Relaxed point defects in Rb3BiO3 (P213)

Each is one defect in a periodic cell, named by the atoms that it adds and removes. Nearby atoms may have rearranged, and its site needn't be the most stable one. Unless it was free, the lattice is the bulk crystal's, which may come from another functional.

Bi in place of one Rb atom (Bi9O24Rb23, charge +4), loosely relaxed in r2SCAN:
56
Lattice="8.7892 8.7892 0 8.7892 0 -8.7892 0 8.7892 -8.7892" pbc="T T T"
Rb 9.044 9.075 -17.305
O 16.874 15.275 -15.652
Bi 11.041 11.071 -15.311
Bi 14.905 15.364 -15.246
O 8.989 10.979 -14.977
O 14.385 13.392 -14.543
Rb 9.109 8.46 -13.519
Rb 17.5 13.511 -13.496
O 14.93 15.651 -13.13
O 11.789 14.397 -12.977
Rb 12.766 8.496 -12.92
Rb 12.849 17.539 -12.865
Bi 13.832 13.868 -12.508
O 13.366 11.83 -11.961
Bi 15.341 11.136 -11.438
O 15.615 13.256 -11.404
Rb 10.569 11.236 -11.245
Bi 6.746 10.875 -11.126
O 10.689 16.912 -11.112
O 7.284 12.874 -11.019
Bi 11.101 14.944 -11.006
O 10.422 8.492 -10.915
Bi 10.838 6.461 -10.818
O 13.219 14.98 -10.73
Rb 7.182 7.21 -10.382
O 12.836 6.568 -10.273
O 15.242 10.719 -9.472
Rb 4.046 9.14 -9.135
Rb 12.723 9.191 -9.148
O 6.65 10.457 -9.096
Rb 4.644 12.8 -9.095
Rb 13.485 12.882 -8.848
O 10.943 2.613 -8.573
Rb 8.427 4.075 -8.449
Rb 9.165 9.196 -8.398
O 11.016 11.612 -8.446
Rb 8.417 12.756 -8.401
O 8.459 6.682 -7.141
Rb 11.197 6.352 -6.988
Rb 2.372 6.308 -6.779
Bi 6.428 6.779 -6.72
O 2.58 9.019 -6.618
O 6.123 4.738 -6.528
O 11.581 9.148 -6.547
Rb 6.279 2.027 -6.394
Rb 6.323 10.601 -6.359
Bi 11.152 11.181 -6.415
O 9.12 11.047 -5.982
Rb 8.467 4.68 -4.791
Rb 9.161 8.447 -4.842
O 6.54 7.32 -4.721
O 2.241 6.15 -4.068
Rb 4.775 4.81 -3.995
O 4.706 2.276 -2.647
Rb 1.992 2.411 -2.493
Rb 6.776 6.811 -1.994

Bi in place of one Rb atom (Bi9O24Rb23, charge +2), loosely relaxed in r2SCAN:
56
Lattice="8.7892 8.7892 0 8.7892 0 -8.7892 0 8.7892 -8.7892" pbc="T T T"
Rb 9.064 9.097 -17.281
O 17.056 15.424 -15.714
Bi 15.041 15.447 -15.354
Bi 11.094 11.115 -15.264
O 14.658 13.435 -15.157
O 9.048 11.027 -14.899
Rb 9.125 8.463 -13.526
Rb 17.367 13.504 -13.497
O 15.007 15.541 -13.211
O 11.255 14.704 -12.964
Rb 12.805 8.503 -12.873
Rb 12.85 17.416 -12.887
Bi 13.744 13.792 -12.595
O 13.398 11.178 -11.658
Bi 15.415 11.017 -11.287
O 15.504 13.157 -11.314
Rb 10.629 11.264 -11.238
Bi 6.752 10.869 -11.132
O 7.213 12.887 -11.002
Bi 10.999 15.085 -10.952
O 10.644 17.1 -10.972
O 10.374 8.477 -10.912
Bi 10.826 6.454 -10.812
O 13.134 15.045 -10.822
Rb 7.086 7.105 -10.473
O 12.839 6.59 -10.329
O 15.398 10.65 -9.27
Rb 12.755 9.246 -9.204
Rb 4.039 9.15 -9.136
O 6.638 10.431 -9.106
Rb 4.686 12.835 -9.084
Rb 13.48 12.871 -8.965
O 10.987 2.678 -8.522
Rb 8.431 4.065 -8.434
Rb 9.144 9.193 -8.409
O 10.979 11.642 -8.438
Rb 8.356 12.8 -8.353
O 8.454 6.681 -7.168
Rb 11.246 6.369 -6.954
Rb 2.356 6.329 -6.788
Bi 6.43 6.787 -6.719
O 6.084 4.749 -6.576
O 2.644 9.065 -6.577
O 11.592 9.175 -6.576
Rb 6.308 2.022 -6.397
Bi 11.148 11.199 -6.415
Rb 6.32 10.668 -6.315
O 9.125 11.029 -5.968
Rb 8.491 4.727 -4.754
Rb 9.213 8.408 -4.807
O 6.573 7.25 -4.702
O 2.185 6.108 -4.06
Rb 4.769 4.803 -4
O 4.717 2.22 -2.704
Rb 1.984 2.393 -2.47
Rb 6.792 6.838 -1.962

Bi in place of one Rb atom (Bi9O24Rb23, charge +3, atomic moments summing to 0.9 μB), loosely relaxed in r2SCAN:
56
Lattice="8.7892 8.7892 0 8.7892 0 -8.7892 0 8.7892 -8.7892" pbc="T T T"
Rb 9.037 9.071 -17.312
O 16.96 15.305 -15.717
Bi 11.044 11.075 -15.308
Bi 14.979 15.421 -15.284
O 8.996 10.984 -14.961
O 14.453 13.434 -14.749
Rb 9.097 8.451 -13.523
Rb 17.436 13.519 -13.487
O 15.052 15.681 -13.186
Rb 12.778 8.513 -12.908
O 11.594 14.476 -12.942
Rb 12.859 17.47 -12.859
Bi 13.796 13.829 -12.55
O 13.405 11.628 -11.898
Bi 15.393 11.096 -11.366
Rb 10.61 11.259 -11.251
O 15.646 13.196 -11.289
Bi 6.743 10.871 -11.12
O 10.627 16.993 -11.078
O 7.252 12.878 -11.018
Bi 11.063 15.013 -10.956
O 10.421 8.498 -10.921
Bi 10.838 6.466 -10.821
O 13.162 15.09 -10.702
Rb 7.129 7.158 -10.435
O 12.843 6.573 -10.306
O 15.272 10.658 -9.387
Rb 12.729 9.196 -9.154
Rb 4.038 9.128 -9.144
O 6.638 10.46 -9.088
Rb 4.654 12.812 -9.081
Rb 13.49 12.892 -8.911
O 10.948 2.628 -8.567
Rb 8.418 4.072 -8.461
Rb 9.153 9.187 -8.406
O 11.014 11.609 -8.447
Rb 8.408 12.764 -8.395
O 8.468 6.674 -7.136
Rb 11.226 6.343 -6.948
Rb 2.351 6.31 -6.792
Bi 6.436 6.775 -6.72
O 2.596 9.026 -6.612
O 6.111 4.736 -6.545
O 11.576 9.147 -6.547
Rb 6.278 2.015 -6.414
Bi 11.146 11.178 -6.417
Rb 6.312 10.644 -6.331
O 9.117 11.047 -5.983
Rb 8.48 4.686 -4.779
Rb 9.164 8.44 -4.829
O 6.542 7.29 -4.715
O 2.224 6.142 -4.071
Rb 4.772 4.806 -3.998
O 4.704 2.256 -2.659
Rb 1.98 2.383 -2.494
Rb 6.79 6.824 -1.98

Bi in place of one Rb atom (Bi9O24Rb23, charge +1, atomic moments summing to 0.6 μB), loosely relaxed in r2SCAN:
56
Lattice="8.7892 8.7892 0 8.7892 0 -8.7892 0 8.7892 -8.7892" pbc="T T T"
Rb 9.077 9.074 -17.258
O 17.142 15.333 -15.7
Bi 15.094 15.548 -15.466
Bi 11.119 11.105 -15.247
O 9.077 11.047 -14.859
O 14.444 13.511 -14.856
Rb 9.073 8.428 -13.548
Rb 17.332 13.501 -13.506
O 14.997 15.553 -13.178
O 11.313 14.816 -12.98
Rb 12.797 8.423 -12.897
Rb 12.869 17.435 -12.908
Bi 13.782 13.845 -12.711
O 13.435 10.856 -11.554
Bi 15.457 10.928 -11.266
Rb 10.71 11.227 -11.274
O 15.515 13.062 -11.339
Bi 6.74 10.877 -11.11
O 7.207 12.894 -11.044
Bi 10.995 15.161 -10.951
O 10.327 8.439 -10.932
Bi 10.791 6.418 -10.833
O 4.268 6.461 -10.632
Rb 7.025 7.033 -10.475
O 12.808 6.566 -10.394
Rb 4.031 9.151 -9.156
Rb 12.804 9.186 -9.182
O 15.48 10.61 -9.232
O 6.616 10.517 -9.068
Rb 13.495 12.863 -9.063
Rb 4.706 12.884 -9.03
O 11 2.707 -8.496
O 10.991 11.635 -8.475
Rb 8.436 4.049 -8.431
Rb 9.123 9.191 -8.436
Rb 8.392 12.844 -8.411
O 8.474 6.671 -7.173
Rb 11.301 6.373 -6.947
Rb 2.392 6.307 -6.816
Bi 6.448 6.8 -6.732
O 6.069 4.768 -6.62
O 2.646 9.053 -6.589
O 11.53 9.176 -6.593
Rb 6.327 2.034 -6.4
Bi 11.129 11.202 -6.448
Rb 6.3 10.719 -6.29
O 9.099 11.058 -6.031
Rb 9.213 8.431 -4.813
Rb 8.527 4.763 -4.746
O 6.589 7.216 -4.705
O 2.16 6.054 -4.077
Rb 4.777 4.796 -4.016
O 4.708 2.248 -2.69
Rb 1.973 2.419 -2.451
O 10.548 8.384 -2.19
Rb 6.783 6.844 -1.944

One Rb vacancy (Bi16O48Rb47, charge -1), relaxed in r2SCAN:
111
Lattice="8.7892 -8.7892 -8.7892 8.7892 8.7892 -8.7892 8.7892 -8.7892 8.7892" pbc="T T T"
Rb 15.12 1.952 -15.099
O 15.325 -1.62 -13.511
Rb 13.571 -4.007 -12.817
O 19.751 -2.75 -12.848
O 13.492 2.161 -11.548
Rb 19.524 -6.342 -11.216
Bi 15.526 2.036 -11.15
O 15.953 -4.709 -11.015
Bi 19.624 -2.339 -10.818
Rb 15.642 -1.931 -10.757
O 12.854 -2.243 -10.435
Rb 12.818 -8.409 -9.152
Rb 12.785 0.387 -9.182
O 15.422 -7.133 -9.091
O 24.194 -7.048 -9.054
Rb 13.513 -4.721 -9.108
O 15.414 1.627 -9.119
Rb 13.51 4.049 -9.114
Rb 9.059 -8.519 -8.52
O 11.024 -6.04 -8.477
O 19.818 -6.028 -8.457
O 11.027 2.759 -8.46
Rb 17.904 -8.442 -8.432
Rb 8.426 -4.761 -8.41
Rb 17.21 -4.783 -8.398
Rb 9.146 0.325 -8.444
O 17.272 -2.157 -7.231
O 8.487 -2.157 -7.136
O 8.527 6.617 -7.05
Bi 15.212 -2.023 -6.942
Rb 11.31 -2.46 -6.773
O 11.54 -8.476 -6.554
O 14.804 -4.035 -6.595
O 20.34 -8.456 -6.55
O 11.578 0.343 -6.519
Bi 11.134 -6.444 -6.445
Bi 19.951 -6.421 -6.425
Bi 11.154 2.373 -6.425
Rb 15.119 -6.771 -6.27
Rb 6.363 1.948 -6.343
Rb 15.113 1.857 -6.304
O 9.102 -6.554 -6.04
O 17.922 -6.517 -6.001
O 9.123 2.241 -6.029
O 15.229 -1.365 -4.998
Rb 9.17 -9.152 -4.761
Rb 17.967 -9.18 -4.794
Rb 9.181 -0.368 -4.786
O 15.338 -10.433 -4.725
Rb 8.472 -4.066 -4.723
Rb 17.228 -3.958 -4.724
O 6.565 -1.625 -4.712
Rb 17.869 -0.374 -4.712
Rb 8.476 4.72 -4.722
O 19.74 -11.548 -4.088
Rb 12.856 -9.108 -4.066
Rb 21.629 -9.114 -4.069
O 19.746 -2.727 -4.073
Rb 4.069 -0.314 -4.068
Rb 13.571 -12.815 -4.01
Rb 4.764 -4.009 -4.009
O 10.986 -2.772 -4.037
Rb 12.854 -0.35 -3.961
Rb 13.829 -3.751 -3.748
O 13.54 -6.595 -2.772
O 4.731 2.173 -2.749
O 13.504 2.167 -2.727
Rb 19.53 -15.098 -2.458
Rb 10.803 -6.272 -2.459
Rb 19.431 -6.302 -2.466
Bi 15.552 -6.947 -2.366
O 16.217 -5.006 -2.353
O 15.956 -13.509 -2.254
Bi 6.76 2.048 -2.336
Bi 15.533 2.034 -2.312
O 10.442 -9.093 -2.156
O 19.203 -9.121 -2.164
O 7.142 -4.723 -2.242
O 10.345 -0.306 -2.158
Bi 19.614 -11.152 -2.054
Bi 10.632 -2.366 -2.026
Bi 19.613 -2.312 -2.044
Rb 15.646 -10.756 -1.939
Rb 6.824 -1.936 -1.935
O 12.867 -11.015 -1.625
O 4.069 -2.255 -1.619
O 12.572 -2.352 -1.358
Rb 12.793 -8.399 -0.368
Rb 13.618 -4.726 -0.35
Rb 12.863 0.292 -0.376
Rb 13.509 -13.51 -0.313
O 15.42 -7.232 -0.305
Rb 9.134 -8.432 0.326
O 11.058 -6.004 0.342
Rb 17.204 -4.713 0.289
Rb 8.398 -4.793 0.387
O 8.46 -2.164 1.624
Rb 11.237 -11.215 1.949
Rb 11.279 -2.463 1.852
Bi 15.242 -10.818 2.045
Rb 2.484 -2.458 1.953
Bi 6.429 -2.05 2.035
Bi 15.27 -2.043 2.032
O 14.83 -12.847 2.171
O 11.55 -8.456 2.242
O 6.031 -4.084 2.16
O 14.855 -4.072 2.163
Bi 11.155 -6.424 2.372
O 9.12 -6.55 2.761
Rb 8.464 -4.068 4.049
O 10.528 -9.055 6.619
